Relaxed crystal structures

LiCdInSe3 (Cm), relaxed in r2SCAN+rVV10:
{"group": "Cm", "cell": {"a": 14.006, "b": 4.211, "c": 5.98, "beta": 115.15}, "sites": [["Li", "2a", 0, 0, 0], ["Cd", "2a", 0.3385, 0, 0.3224], ["In", "2a", 0.6633, 0, 0.6364], ["Se", "2a", 0.1613, 0, 0.9002], ["Se", "2a", 0.5025, 0, 0.2222], ["Se", "2a", 0.8381, 0, 0.5897]]}

K2InAlTe4 (I-42m), relaxed in r2SCAN+rVV10:
{"group": "I-42m", "cell": {"a": 8.579, "c": 7.149}, "sites": [["In", "2a", 0, 0, 0], ["Al", "2b", 0, 0, 0.5], ["K", "4c", 0, 0.5, 0], ["Te", "8i", 0.1707, 0.1707, 0.2667]]}

Na2InAlTe4 (I-42m), relaxed in r2SCAN+rVV10:
{"group": "I-42m", "cell": {"a": 8.236, "c": 7.03}, "sites": [["In", "2a", 0, 0, 0], ["Al", "2b", 0, 0, 0.5], ["Na", "4c", 0, 0.5, 0], ["Te", "8i", 0.1791, 0.1791, 0.2681]]}

K2InGaTe4 (I-42m), relaxed in r2SCAN+rVV10:
{"group": "I-42m", "cell": {"a": 8.558, "c": 7.156}, "sites": [["In", "2a", 0, 0, 0], ["Ga", "2b", 0, 0, 0.5], ["K", "4c", 0, 0.5, 0], ["Te", "8i", 0.1712, 0.1712, 0.2664]]}

NaInTeSe (Fmmm), relaxed in r2SCAN+rVV10:
{"group": "Fmmm", "cell": {"a": 11.606, "b": 11.028, "c": 7.029}, "sites": [["Na", "8f", 0.25, 0.25, 0.25], ["In", "8i", 0, 0, 0.2592], ["Te", "8g", 0.185, 0, 0], ["Se", "8h", 0, 0.3191, 0]]}
